Relaxed point defects in Li3Ga5N6 (Cm)

Each is one defect in a periodic cell, named by the atoms that it adds and removes. Nearby atoms may have rearranged, and its site needn't be the most stable one. Unless it was free, the lattice is the bulk crystal's, which may come from another functional.

One N vacancy (Ga40Li24N47, charge +3), relaxed in r2SCAN:
111
Lattice="-3.7784 6.5024 8.0333 3.7784 6.5024 -8.0333 -11.2237 0 -0.0018" pbc="T T T"
Li 0.052 6.5 -7.697
N -1.833 6.501 -7.612
N -7.462 6.502 -7.518
Ga -5.528 6.501 -7.131
Li -1.653 6.5 -5.706
Li -4.651 4.586 -5.588
Li 0.958 4.963 -5.555
Li 0.958 8.037 -5.552
Li -4.654 8.417 -5.588
Li -7.499 6.501 -5.536
N -8.374 4.831 -4.928
N -2.665 4.974 -4.929
N -2.664 8.027 -4.931
N -8.373 8.171 -4.927
N -5.573 6.501 -4.838
Ga -3.692 6.501 -4.084
Ga -6.527 4.826 -4.002
Ga -6.529 8.175 -4.002
Ga -1.163 4.525 -3.87
Ga -1.162 8.475 -3.87
Li -3.799 3.154 -3.838
Li -8.911 6.501 -3.826
Li -3.798 9.848 -3.838
N -9.342 3.245 -2.134
N -6.584 4.89 -2.09
N -0.955 4.874 -2.066
N -3.728 6.502 -2.138
N -6.585 8.113 -2.089
N -0.954 8.13 -2.063
N -9.341 9.757 -2.134
N -9.39 6.501 -2.028
N -3.74 3.261 -1.929
N -3.74 9.741 -1.929
Ga -5.61 9.743 -1.551
Ga -8.441 1.598 -1.46
Ga -2.829 1.654 -1.454
Ga 0.025 3.221 -1.473
Ga -5.61 3.26 -1.549
Ga -8.463 4.903 -1.459
Ga -5.624 6.501 -1.517
Ga 0.026 6.5 -1.495
Ga -8.463 8.1 -1.458
Ga 0.027 9.783 -1.473
Ga -2.828 11.348 -1.456
Ga -8.441 11.405 -1.459
Ga -2.86 4.873 -1.411
Ga -2.86 8.13 -1.412
N -11.264 3.241 0.428
N -5.642 6.501 0.4
N -11.263 9.762 0.427
N -8.387 1.612 0.514
N -2.814 1.627 0.547
N -5.646 3.267 0.492
N -8.429 4.906 0.495
N -2.792 4.867 0.532
N -11.262 6.502 0.513
N -8.43 8.096 0.496
N -2.792 8.135 0.531
N -5.646 9.735 0.491
N -8.387 11.39 0.514
N -2.812 11.372 0.545
Li -9.356 3.247 0.557
Li -3.756 6.501 0.62
Li -9.356 9.754 0.568
Ga -6.545 1.584 0.865
Ga -3.732 3.262 0.859
Ga -6.589 4.945 0.904
Ga -6.59 8.056 0.904
Ga -3.733 9.738 0.858
Ga -6.545 11.417 0.863
Ga -0.954 1.661 0.951
Ga -0.95 4.819 0.973
Ga -9.349 6.501 0.97
Ga -0.949 8.183 0.973
Ga -0.953 11.342 0.95
Li -11.009 3.238 2.338
Li -5.428 6.501 2.318
Li -11.013 9.766 2.34
Li -8.461 4.585 2.437
Li -8.458 8.416 2.438
Li -5.786 3.312 2.452
Li -2.841 5.157 2.475
Li -2.84 7.844 2.474
Li -5.786 9.69 2.451
Li -11.381 6.501 2.571
N -12.14 4.796 3.095
N -6.545 4.948 3.095
N -6.545 8.053 3.095
N -12.14 8.207 3.095
N -3.788 3.238 3.217
N -9.405 6.5 3.19
N -3.789 9.762 3.216
N -9.416 3.245 3.395
N -3.824 6.501 3.385
N -9.416 9.757 3.391
Ga -7.495 6.501 3.914
Ga -13.045 3.27 3.953
Ga -10.336 4.828 4.025
Ga -4.767 4.975 4.045
Ga -4.767 8.027 4.044
Ga -10.335 8.174 4.024
Ga -13.047 9.732 3.954
Li -13.148 6.5 4.184
N -10.347 4.88 5.947
N -7.506 6.501 5.904
N -10.347 8.123 5.947
N -4.74 4.868 5.96
N -4.742 8.136 5.959
N -13.139 6.501 6.095
Ga -9.398 6.502 6.496
Ga -3.759 6.502 6.519

One N vacancy (Ga40Li24N47, charge -3), loosely relaxed in r2SCAN:
111
Lattice="-3.7784 6.5024 8.0333 3.7784 6.5024 -8.0333 -11.2237 0 -0.0018" pbc="T T T"
N -1.86 6.506 -7.628
N -7.461 6.494 -7.529
Li 0.021 6.501 -7.464
Ga -5.451 6.431 -6.876
Li -1.676 6.529 -5.672
Li -4.707 4.558 -5.599
Li 0.887 5.161 -5.579
Li 0.93 7.814 -5.592
Li -7.597 6.499 -5.445
N -8.489 4.769 -4.997
N -2.657 8.143 -4.997
N -8.397 8.182 -5.008
N -2.781 4.979 -4.945
N -0.055 6.503 -4.636
Ga -3.901 6.695 -4.253
Ga -1.006 4.948 -4.006
Ga -6.592 5.023 -4.013
Ga -0.944 8.102 -4.023
Li -9.329 6.49 -3.881
Ga -6.267 7.932 -3.869
Li -3.739 9.699 -3.861
Li -3.789 3.339 -3.848
N -9.36 3.241 -2.161
N -9.354 9.74 -2.177
N -0.959 4.871 -2.081
N -3.724 6.488 -2.129
N -0.962 8.134 -2.09
N -6.589 4.836 -2.01
N -3.743 3.248 -1.941
N -9.365 6.498 -1.949
N -6.578 8.179 -1.925
N -3.744 9.754 -1.945
Ga -8.454 1.574 -1.454
Ga -2.835 1.645 -1.462
Ga -5.605 3.245 -1.537
Ga -0.012 3.244 -1.513
Ga -8.45 4.889 -1.454
Ga -2.838 4.863 -1.453
Ga -5.623 6.493 -1.521
Ga 0.012 6.502 -1.517
Ga -2.846 8.135 -1.459
Ga -5.597 9.78 -1.498
Ga -0.004 9.754 -1.516
Ga -8.437 11.401 -1.484
Ga -2.832 11.354 -1.459
Ga -8.451 8.107 -1.446
N -11.253 3.235 0.408
N -5.637 6.505 0.427
N -11.265 9.76 0.407
N -8.362 11.335 0.425
N -8.387 1.601 0.47
N -2.8 1.633 0.493
Li -9.359 3.234 0.523
N -5.612 3.265 0.508
N -8.418 4.887 0.525
N -2.77 4.853 0.525
N -11.249 6.496 0.528
N -8.429 8.103 0.536
N -2.784 8.145 0.518
Li -9.368 9.75 0.541
N -5.62 9.767 0.544
N -2.809 11.365 0.495
Li -3.738 6.494 0.572
Ga -6.549 1.594 0.945
Ga -3.703 3.248 0.937
Ga -6.562 4.927 0.914
Ga -6.569 8.09 0.911
Ga -0.95 1.649 0.966
Ga -0.926 4.8 0.988
Ga -9.331 6.495 0.987
Ga -0.939 8.185 0.975
Ga -3.716 9.751 0.955
Ga -0.965 11.344 0.975
Ga -6.568 11.438 0.968
Li -5.43 6.51 2.336
Li -8.419 2.006 2.399
Li -10.977 3.124 2.396
Li -11.019 9.832 2.376
Li -5.712 3.303 2.526
Li -8.426 4.559 2.468
Li -2.836 5.145 2.468
Li -2.845 7.841 2.455
Li -8.447 8.46 2.474
Li -11.35 6.499 2.578
Li -5.784 9.757 2.562
N -12.131 4.798 3.086
N -6.521 4.964 3.091
N -6.539 8.059 3.091
N -12.148 8.191 3.087
N -3.757 3.28 3.18
N -9.391 6.501 3.175
N -3.824 9.738 3.192
N -9.409 3.235 3.429
N -3.821 6.508 3.371
N -9.451 9.782 3.443
Ga -13.048 3.208 3.881
Ga -7.489 6.51 3.898
Ga -1.89 9.758 3.896
Ga -10.318 4.792 4.01
Ga -4.718 4.936 4.024
Ga -4.74 8.082 4.019
Ga -10.334 8.208 4.028
Li -13.143 6.502 4.134
N -10.335 4.894 5.926
N -4.735 4.876 5.943
N -7.511 6.502 5.872
N -10.354 8.111 5.946
N -4.741 8.123 5.94
N -13.137 6.49 6.019
Ga -9.401 6.502 6.517
Ga -3.737 6.5 6.545

One N vacancy (Ga40Li24N47, charge +1), relaxed in r2SCAN:
111
Lattice="-3.7784 6.5024 8.0333 3.7784 6.5024 -8.0333 -11.2237 0 -0.0018" pbc="T T T"
Li 0.035 6.5 -7.662
N -1.858 6.502 -7.621
N -7.472 6.501 -7.524
Ga -5.545 6.501 -7.12
Li -1.642 6.501 -5.711
Li -4.671 4.59 -5.582
Li 0.934 5.078 -5.574
Li 0.934 7.925 -5.573
Li -4.672 8.412 -5.582
Li -7.54 6.502 -5.519
N -8.378 4.834 -4.933
N -2.731 4.964 -4.944
N -2.73 8.037 -4.945
N -8.378 8.169 -4.933
N -5.609 6.501 -4.841
Ga -3.703 6.5 -4.114
Ga -6.551 4.832 -3.997
Ga -0.973 4.952 -3.988
Ga -0.976 8.053 -3.987
Ga -6.55 8.17 -3.998
Li -3.753 3.241 -3.853
Li -3.753 9.763 -3.854
Li -9.106 6.5 -3.842
N -9.346 3.253 -2.144
N -6.581 4.884 -2.079
N -0.957 4.886 -2.078
N -3.738 6.501 -2.148
N -6.581 8.118 -2.08
N -0.957 8.117 -2.079
N -9.346 9.749 -2.143
N -9.375 6.501 -1.976
N -3.752 3.257 -1.942
N -3.753 9.745 -1.943
Ga -8.449 1.603 -1.458
Ga -2.835 1.66 -1.462
Ga -5.605 3.255 -1.523
Ga -0.002 3.251 -1.513
Ga -2.842 4.859 -1.45
Ga -5.622 6.501 -1.505
Ga 0.018 6.501 -1.48
Ga -2.843 8.143 -1.45
Ga -5.605 9.747 -1.523
Ga -0.003 9.753 -1.512
Ga -2.837 11.342 -1.463
Ga -8.449 11.4 -1.458
Ga -8.454 4.903 -1.443
Ga -8.453 8.099 -1.443
N -11.265 3.246 0.409
N -5.645 6.501 0.416
N -11.265 9.756 0.41
N -8.403 1.611 0.51
N -2.808 1.63 0.524
N -5.641 3.253 0.518
N -8.413 4.897 0.517
N -2.791 4.861 0.515
N -11.246 6.501 0.535
N -8.413 8.105 0.518
N -2.792 8.141 0.514
N -5.642 9.749 0.518
N -8.403 11.391 0.51
N -2.808 11.371 0.524
Li -9.363 3.25 0.562
Li -3.749 6.5 0.571
Li -9.363 9.752 0.559
Ga -6.562 1.579 0.928
Ga -0.957 1.667 0.937
Ga -3.724 3.256 0.917
Ga -3.725 9.745 0.918
Ga -0.957 11.335 0.937
Ga -6.561 11.424 0.928
Ga -0.951 4.821 0.963
Ga -6.568 4.927 0.95
Ga -9.329 6.501 0.978
Ga -6.568 8.074 0.951
Ga -0.951 8.18 0.963
Li -11.024 3.234 2.337
Li -5.407 6.501 2.339
Li -11.02 9.767 2.335
Li -8.447 4.572 2.46
Li -2.838 5.169 2.464
Li -2.837 7.832 2.463
Li -8.447 8.431 2.46
Li -5.745 3.245 2.558
Li -11.374 6.501 2.571
Li -5.745 9.758 2.559
N -12.141 4.793 3.093
N -6.53 4.942 3.097
N -6.53 8.061 3.097
N -12.141 8.209 3.092
N -3.778 3.217 3.196
N -9.395 6.501 3.199
N -3.777 9.784 3.192
N -9.428 3.239 3.393
N -3.815 6.501 3.401
N -9.428 9.763 3.395
Ga -1.855 3.249 3.928
Ga -7.473 6.501 3.917
Ga -1.855 9.753 3.926
Ga -10.338 4.818 4.027
Ga -4.737 4.927 4.036
Ga -4.736 8.075 4.036
Ga -10.338 8.183 4.028
Li -13.146 6.501 4.179
N -10.354 4.876 5.948
N -7.513 6.502 5.899
N -10.354 8.125 5.949
N -4.744 4.867 5.954
N -4.742 8.136 5.954
N -13.139 6.501 6.088
Ga -9.409 6.501 6.508
Ga -3.764 6.501 6.503

One N vacancy (Ga40Li24N47, charge -1), loosely relaxed in r2SCAN:
111
Lattice="-3.7784 6.5024 8.0333 3.7784 6.5024 -8.0333 -11.2237 0 -0.0018" pbc="T T T"
N -1.854 6.5 -7.598
Li 0.046 6.5 -7.628
N -7.479 6.501 -7.522
Ga -5.555 6.501 -7.088
Li -1.544 6.498 -5.653
Li -4.692 4.594 -5.571
Li 0.938 5.054 -5.589
Li 0.945 7.956 -5.597
Li -4.687 8.405 -5.568
Li -7.595 6.501 -5.491
N -8.386 4.812 -4.945
N -2.773 4.946 -4.94
N -2.767 8.057 -4.935
N -8.383 8.192 -4.948
N -5.638 6.501 -4.845
Ga -3.676 6.5 -4.131
Ga -6.573 4.83 -4.004
Ga -0.787 4.968 -4.024
Ga -0.767 8.031 -4.025
Ga -6.572 8.172 -4.006
Li -3.747 3.275 -3.866
Li -9.349 6.512 -3.862
Li -3.743 9.727 -3.867
N -3.751 6.502 -2.156
N -9.349 3.245 -2.148
N -6.589 4.88 -2.082
N -0.975 4.867 -2.066
N -6.587 8.121 -2.083
N -0.972 8.131 -2.067
N -9.351 9.756 -2.146
N -3.767 3.256 -1.955
N -9.381 6.502 -1.961
N -3.768 9.745 -1.955
Ga -2.84 1.671 -1.46
Ga -5.61 3.249 -1.507
Ga -0.014 3.255 -1.519
Ga -8.463 4.9 -1.451
Ga -2.839 4.857 -1.473
Ga -5.626 6.5 -1.51
Ga -0.008 6.499 -1.502
Ga -8.461 8.102 -1.451
Ga -2.836 8.146 -1.474
Ga -0.016 9.748 -1.519
Ga -5.611 9.754 -1.508
Ga -2.842 11.33 -1.46
Ga -8.45 1.599 -1.445
Ga -8.451 11.403 -1.446
N -11.254 3.247 0.409
N -5.656 6.501 0.415
N -11.256 9.757 0.409
N -8.401 1.601 0.517
N -2.806 1.658 0.517
N -5.644 3.25 0.524
N -8.409 4.893 0.517
N -2.785 4.876 0.488
N -11.237 6.502 0.529
Li -3.753 6.502 0.537
N -8.41 8.109 0.518
N -2.785 8.128 0.488
N -5.644 9.752 0.525
N -2.807 11.345 0.518
N -8.403 11.399 0.516
Li -9.357 3.244 0.566
Li -9.359 9.757 0.561
Ga -0.956 1.675 0.937
Ga -0.951 4.827 0.942
Ga -0.952 8.175 0.942
Ga -0.959 11.327 0.938
Ga -6.557 1.568 1.005
Ga -3.725 3.293 0.968
Ga -6.564 4.917 0.972
Ga -9.324 6.5 0.966
Ga -6.565 8.084 0.972
Ga -3.725 9.711 0.968
Ga -6.56 11.434 1.005
Li -11.032 3.25 2.338
Li -5.399 6.501 2.338
Li -11.033 9.753 2.338
Li -2.832 5.191 2.446
Li -2.832 7.809 2.446
Li -8.447 4.57 2.469
Li -8.449 8.432 2.468
Li -5.716 3.227 2.612
Li -11.362 6.5 2.555
Li -5.717 9.774 2.609
N -3.75 3.419 3.128
N -12.125 4.808 3.087
N -6.537 4.948 3.098
N -6.536 8.055 3.099
N -12.124 8.193 3.085
N -3.747 9.586 3.132
N -9.391 6.501 3.197
N -9.439 3.243 3.394
N -3.808 6.502 3.401
N -9.442 9.759 3.395
Ga -1.89 3.272 3.906
Ga -7.472 6.501 3.92
Ga -1.887 9.725 3.906
Ga -10.341 4.824 4.029
Ga -4.709 4.942 4.016
Ga -4.708 8.061 4.017
Ga -10.341 8.176 4.029
Li -13.144 6.5 4.171
N -4.75 4.873 5.948
N -7.515 6.501 5.907
N -4.748 8.13 5.949
N -10.358 4.884 5.952
N -10.357 8.119 5.952
N -13.143 6.501 6.084
Ga -9.409 6.501 6.539
Ga -3.77 6.501 6.505

One N vacancy (Ga40Li24N47, charge +2, atomic moments summing to 0.5 μB), relaxed in r2SCAN:
111
Lattice="-3.7784 6.5024 8.0333 3.7784 6.5024 -8.0333 -11.2237 0 -0.0018" pbc="T T T"
Li 0.047 6.5 -7.673
N -1.841 6.502 -7.613
N -7.467 6.502 -7.519
Ga -5.534 6.501 -7.13
Li -1.615 6.501 -5.692
Li -4.661 4.586 -5.585
Li 0.936 5.037 -5.559
Li 0.936 7.964 -5.558
Li -4.664 8.417 -5.585
Li -7.514 6.501 -5.527
N -8.373 4.832 -4.93
N -2.699 4.967 -4.94
N -2.699 8.035 -4.942
N -8.373 8.17 -4.931
N -5.587 6.501 -4.839
Ga -3.695 6.501 -4.1
Ga -6.538 4.828 -3.999
Ga -6.539 8.174 -3.998
Ga -1.067 4.715 -3.939
Ga -1.068 8.289 -3.938
Li -3.776 3.187 -3.842
Li -9.015 6.501 -3.842
Li -3.776 9.815 -3.842
N -9.343 3.249 -2.138
N -6.581 4.885 -2.083
N -0.955 4.878 -2.073
N -3.731 6.502 -2.146
N -6.582 8.116 -2.083
N -0.954 8.125 -2.073
N -9.343 9.753 -2.139
N -9.38 6.501 -2.002
N -3.746 3.259 -1.931
N -3.746 9.743 -1.932
Ga -8.444 1.598 -1.457
Ga -2.832 1.656 -1.458
Ga 0.011 3.231 -1.493
Ga -5.607 3.255 -1.535
Ga -8.457 4.904 -1.452
Ga -5.621 6.501 -1.51
Ga 0.025 6.501 -1.493
Ga -8.457 8.099 -1.451
Ga -5.607 9.746 -1.536
Ga 0.013 9.772 -1.492
Ga -2.832 11.345 -1.458
Ga -8.444 11.403 -1.457
Ga -2.853 4.866 -1.431
Ga -2.853 8.136 -1.43
N -11.265 3.243 0.417
N -5.643 6.501 0.408
N -11.265 9.76 0.417
N -8.392 1.611 0.513
N -2.809 1.63 0.533
N -5.646 3.259 0.507
N -8.422 4.901 0.505
N -2.791 4.864 0.522
N -11.255 6.501 0.52
N -8.422 8.1 0.506
N -2.791 8.138 0.521
N -5.646 9.744 0.506
N -8.392 11.391 0.513
N -2.809 11.371 0.533
Li -9.359 3.248 0.554
Li -3.752 6.501 0.618
Li -9.359 9.754 0.562
Ga -6.551 1.577 0.901
Ga -0.957 1.664 0.947
Ga -3.728 3.258 0.879
Ga -6.581 4.938 0.924
Ga -6.581 8.064 0.924
Ga -3.728 9.743 0.88
Ga -0.957 11.338 0.946
Ga -6.55 11.425 0.9
Ga -0.95 4.82 0.965
Ga -9.34 6.501 0.97
Ga -0.95 8.181 0.965
Li -11.012 3.237 2.335
Li -5.426 6.501 2.33
Li -11.015 9.765 2.337
Li -8.456 4.579 2.446
Li -8.455 8.422 2.447
Li -5.773 3.289 2.497
Li -2.84 5.156 2.471
Li -2.839 7.844 2.47
Li -5.774 9.713 2.497
Li -11.38 6.501 2.571
N -12.141 4.794 3.093
N -6.541 4.947 3.097
N -6.541 8.054 3.097
N -12.14 8.209 3.093
N -3.784 3.236 3.205
N -9.401 6.5 3.194
N -3.784 9.766 3.204
N -9.421 3.243 3.398
N -3.823 6.501 3.387
N -9.421 9.759 3.395
Ga -13.058 3.257 3.938
Ga -7.487 6.501 3.919
Ga -13.059 9.744 3.938
Ga -10.337 4.823 4.027
Ga -4.756 4.954 4.042
Ga -4.756 8.047 4.041
Ga -10.337 8.179 4.027
Li -13.15 6.5 4.181
N -10.351 4.878 5.949
N -7.512 6.501 5.905
N -10.352 8.124 5.949
N -4.742 4.869 5.957
N -4.743 8.133 5.957
N -13.14 6.501 6.093
Ga -9.405 6.501 6.507
Ga -3.762 6.501 6.515

One N vacancy (Ga40Li24N47, charge -2, atomic moments summing to 0.6 μB), loosely relaxed in r2SCAN:
111
Lattice="-3.7784 6.5024 8.0333 3.7784 6.5024 -8.0333 -11.2237 0 -0.0018" pbc="T T T"
N -1.857 6.507 -7.632
N -7.435 6.5 -7.504
Li 0.031 6.504 -7.485
Ga -5.43 6.46 -6.956
Li -1.63 6.516 -5.694
Li -4.685 4.568 -5.603
Li 0.903 5.167 -5.591
Li 0.932 7.824 -5.592
Li -4.657 8.458 -5.604
Li -7.647 6.492 -5.463
N -8.47 4.777 -4.993
N -2.728 4.947 -4.959
N -2.671 8.114 -4.981
N -8.409 8.2 -4.99
N -0.039 6.504 -4.636
Ga -3.795 6.582 -4.295
Ga -0.967 4.934 -4.007
Ga -6.632 5.034 -3.974
Ga -0.939 8.091 -4.014
Li -9.352 6.495 -3.869
Ga -6.514 7.947 -3.908
Li -3.749 9.686 -3.855
Li -3.772 3.336 -3.848
N -9.357 3.248 -2.154
N -3.742 6.496 -2.188
N -9.357 9.744 -2.164
N -0.961 4.874 -2.082
N -0.964 8.132 -2.086
N -6.593 4.85 -2.004
N -6.595 8.168 -1.956
N -3.746 3.25 -1.943
N -9.369 6.499 -1.943
N -3.745 9.757 -1.947
Ga -8.449 1.587 -1.463
Ga -2.833 1.65 -1.464
Ga -0.012 3.248 -1.511
Ga -5.604 3.252 -1.534
Ga -2.843 4.867 -1.467
Ga -5.627 6.505 -1.521
Ga 0.011 6.504 -1.509
Ga -2.849 8.138 -1.472
Ga -5.599 9.765 -1.52
Ga -0.009 9.754 -1.512
Ga -8.436 11.398 -1.482
Ga -2.834 11.357 -1.465
Ga -8.458 4.897 -1.436
Ga -8.464 8.105 -1.429
N -11.252 3.244 0.411
N -5.636 6.504 0.423
N -11.259 9.758 0.41
N -8.359 11.345 0.444
N -8.38 1.616 0.475
N -2.792 1.638 0.495
Li -9.359 3.237 0.525
N -5.615 3.263 0.513
N -8.419 4.888 0.538
N -2.776 4.864 0.511
N -11.244 6.499 0.533
N -8.426 8.108 0.546
N -2.781 8.138 0.507
Li -9.366 9.755 0.539
N -5.616 9.755 0.528
N -2.8 11.367 0.493
Li -3.743 6.499 0.596
Ga -3.704 3.255 0.928
Ga -6.564 4.927 0.928
Ga -6.567 8.085 0.925
Ga -3.709 9.748 0.935
Ga -6.542 1.592 0.95
Ga -0.947 1.662 0.959
Ga -0.933 4.814 0.978
Ga -9.328 6.497 1.004
Ga -0.937 8.184 0.971
Ga -0.958 11.338 0.962
Ga -6.545 11.426 0.955
Li -5.427 6.507 2.339
Li -10.994 3.157 2.379
Li -11.016 9.833 2.372
Li -5.718 3.289 2.539
Li -8.436 4.525 2.476
Li -2.837 5.15 2.464
Li -2.84 7.844 2.457
Li -8.443 8.485 2.479
Li -11.35 6.502 2.587
Li -5.752 9.745 2.555
N -12.131 4.8 3.089
N -6.526 4.955 3.094
N -6.534 8.059 3.093
N -12.139 8.199 3.089
N -3.765 3.28 3.184
N -9.392 6.502 3.183
N -3.801 9.733 3.193
N -9.436 3.182 3.449
N -3.818 6.506 3.374
N -9.454 9.827 3.449
Ga -1.847 3.23 3.896
Ga -7.487 6.507 3.898
Ga -1.881 9.757 3.901
Ga -10.326 4.78 4.021
Ga -4.721 4.935 4.028
Ga -4.731 8.077 4.026
Ga -10.333 8.226 4.03
Li -13.143 6.502 4.145
N -10.337 4.892 5.934
N -7.511 6.506 5.873
N -10.351 8.119 5.945
N -4.736 8.123 5.949
N -4.734 4.88 5.95
N -13.132 6.494 6.038
Ga -9.398 6.506 6.511
Ga -3.735 6.502 6.541

One Li vacancy (Ga40Li23N48, charge -1), relaxed in r2SCAN:
111
Lattice="-3.7784 6.5024 8.0333 3.7784 6.5024 -8.0333 -11.2237 0 -0.0018" pbc="T T T"
N -1.844 6.501 -7.654
N -7.46 6.501 -7.513
Ga -5.533 6.501 -7.078
Li -0.071 6.501 -7.039
Li -4.664 4.559 -5.578
Li -4.664 8.443 -5.578
Li 0.98 5.115 -5.538
Li -7.58 6.501 -5.473
Li 0.982 7.888 -5.536
N -8.348 4.792 -4.938
N -2.8 4.898 -4.909
N -2.801 8.103 -4.908
N -8.348 8.21 -4.939
N -5.618 6.5 -4.833
N 0.004 6.501 -4.714
Ga -3.665 6.501 -4.153
Ga -0.995 5.007 -4.103
Ga -0.995 7.994 -4.103
Ga -6.548 4.818 -4.005
Ga -6.548 8.183 -4.005
Li -3.759 3.246 -3.85
Li -9.361 6.5 -3.871
Li -3.758 9.755 -3.851
N -3.733 6.501 -2.16
N -9.34 3.241 -2.146
N -6.569 4.871 -2.081
N -0.966 4.879 -2.14
N -6.569 8.131 -2.08
N -0.964 8.121 -2.14
N -9.34 9.76 -2.146
N -9.358 6.501 -1.957
N -3.755 3.232 -1.933
N -3.755 9.769 -1.934
Ga 0.007 6.5 -1.555
Ga -5.603 3.231 -1.494
Ga -0.016 3.261 -1.54
Ga -2.833 4.843 -1.479
Ga -8.446 4.898 -1.459
Ga -5.613 6.501 -1.522
Ga -8.446 8.105 -1.459
Ga -2.831 8.159 -1.48
Ga -0.016 9.742 -1.54
Ga -5.603 9.772 -1.494
Ga -8.424 1.591 -1.424
Ga -2.855 1.617 -1.424
Ga -8.425 11.411 -1.423
Ga -2.857 11.385 -1.423
N -11.257 3.251 0.392
N -5.644 6.501 0.404
N -11.258 9.751 0.392
N -8.365 1.599 0.537
N -2.802 1.618 0.536
Li -9.349 3.236 0.548
N -5.637 3.232 0.54
N -8.404 4.891 0.507
N -2.789 4.856 0.496
N -11.248 6.501 0.499
Li -3.741 6.501 0.516
N -8.404 8.111 0.508
N -2.789 8.146 0.495
Li -9.349 9.766 0.549
N -5.637 9.77 0.541
N -8.365 11.403 0.537
N -2.802 11.384 0.537
Ga -0.954 1.671 0.939
Ga -3.716 3.244 0.942
Ga -0.951 4.826 0.938
Ga -6.556 4.915 0.947
Ga -9.327 6.501 0.928
Ga -6.557 8.086 0.946
Ga -0.951 8.175 0.938
Ga -3.716 9.757 0.941
Ga -0.954 11.331 0.94
Ga -6.501 1.496 1.065
Ga -6.501 11.506 1.064
Li -11.018 3.25 2.327
Li -5.397 6.501 2.329
Li -11.018 9.752 2.328
Li -2.84 5.172 2.447
Li -2.84 7.831 2.447
Li -8.446 4.585 2.453
Li -11.361 6.501 2.546
Li -8.445 8.417 2.453
Li -5.759 3.263 2.57
Li -5.762 9.739 2.569
N -12.139 4.81 3.079
N -6.524 4.954 3.082
N -6.525 8.048 3.083
N -12.139 8.192 3.079
N -3.779 3.253 3.182
N -9.394 6.5 3.179
N -3.779 9.748 3.181
N -9.428 3.259 3.386
N -3.81 6.501 3.401
N -9.428 9.743 3.386
Ga -1.86 3.263 3.916
Ga -7.466 6.5 3.903
Ga -1.86 9.739 3.916
Ga -10.338 4.827 4.024
Ga -4.726 4.923 4.031
Ga -4.725 8.08 4.03
Ga -10.337 8.174 4.024
Li -13.138 6.501 4.175
N -10.352 4.881 5.938
N -7.516 6.502 5.857
N -10.351 8.12 5.938
N -4.75 4.875 5.955
N -4.748 8.126 5.955
N -13.13 6.501 6.091
Ga -9.387 6.5 6.531
Ga -3.757 6.5 6.512

One Ga vacancy (Ga39Li24N48, charge -3), loosely relaxed in r2SCAN:
111
Lattice="-3.7784 6.5024 8.0333 3.7784 6.5024 -8.0333 -11.2237 0 -0.0018" pbc="T T T"
N -1.901 6.504 -7.61
N -7.51 6.504 -7.545
Li -0.051 6.503 -7.207
Ga -5.59 6.504 -7.009
Li 0.901 5.11 -5.555
Li 0.901 7.897 -5.556
Li -7.719 6.504 -5.496
Li -1.982 6.503 -5.477
Li -4.502 5.035 -5.227
Li -4.501 7.971 -5.224
N -8.428 4.779 -4.96
N -2.647 4.757 -5.034
N -8.428 8.229 -4.961
N -2.647 8.251 -5.032
N -5.857 6.503 -4.933
N -0.079 6.504 -4.694
Ga -6.595 4.884 -4.06
Ga -1.019 4.922 -4.056
Ga -6.595 8.123 -4.06
Ga -1.019 8.086 -4.057
Li -3.681 3.342 -3.915
Li 1.788 6.503 -3.872
Li -3.681 9.665 -3.914
N -9.342 3.238 -2.159
N -9.34 9.771 -2.158
N -6.594 4.884 -2.12
N -0.944 4.865 -2.109
N -6.597 8.124 -2.12
N -0.941 8.141 -2.11
N -3.737 3.248 -1.984
N -9.358 6.503 -1.96
N -3.735 9.759 -1.984
N -3.734 6.504 -1.903
Ga -5.591 3.271 -1.56
Ga -5.591 6.505 -1.565
Ga -5.59 9.736 -1.561
Ga -2.858 1.64 -1.46
Ga 0.007 3.256 -1.51
Ga -8.454 4.889 -1.453
Ga -2.841 4.881 -1.505
Ga 0.01 6.503 -1.548
Ga -8.456 8.119 -1.452
Ga -2.839 8.127 -1.506
Ga 0.008 9.752 -1.51
Ga -2.857 11.368 -1.46
Ga -8.436 1.596 -1.407
Ga -8.435 11.413 -1.407
Li -3.736 6.503 0.265
N -11.242 3.242 0.415
N -5.667 6.504 0.396
N -11.243 9.766 0.416
N -8.397 1.585 0.536
N -2.823 1.633 0.505
N -5.62 3.295 0.455
N -8.418 4.88 0.52
N -2.759 4.854 0.51
N -11.23 6.504 0.511
N -8.419 8.128 0.52
N -2.76 8.153 0.509
N -5.62 9.713 0.455
N -8.397 11.423 0.536
N -2.824 11.374 0.505
Li -9.34 3.191 0.803
Li -9.34 9.817 0.805
Ga -0.98 1.679 0.938
Ga -3.708 3.273 0.903
Ga -0.933 4.829 0.949
Ga -6.562 4.941 0.918
Ga -6.563 8.067 0.918
Ga -0.933 8.178 0.949
Ga -3.708 9.734 0.904
Ga -0.981 11.329 0.938
Ga -6.545 1.62 1.025
Ga -9.312 6.504 0.979
Ga -6.545 11.387 1.024
Li -5.328 6.504 2.294
Li -11.059 3.237 2.352
Li -2.849 5.203 2.426
Li -2.849 7.804 2.426
Li -11.06 9.771 2.352
Li -5.657 3.35 2.496
Li -8.359 4.478 2.467
Li -8.359 8.529 2.467
Li -5.657 9.658 2.496
Li -11.338 6.504 2.567
N -12.112 4.822 3.085
N -6.498 4.977 3.071
N -6.499 8.031 3.073
N -12.112 8.186 3.084
N -3.746 3.308 3.182
N -9.375 6.503 3.176
N -3.747 9.698 3.182
N -9.427 3.201 3.349
N -9.427 9.807 3.349
N -3.787 6.504 3.447
Ga -1.872 3.29 3.905
Ga -7.456 6.503 3.88
Ga -1.872 9.717 3.905
Ga -10.299 4.8 4.011
Ga -4.714 4.929 4.035
Ga -4.715 8.078 4.035
Ga -10.299 8.207 4.011
Li -13.112 6.503 4.172
N -10.343 4.879 5.933
N -7.513 6.503 5.853
N -10.344 8.127 5.933
N -4.744 4.873 5.957
N -4.745 8.134 5.957
N -13.133 6.504 6.079
Ga -3.758 6.504 6.509
Ga -9.396 6.503 6.556
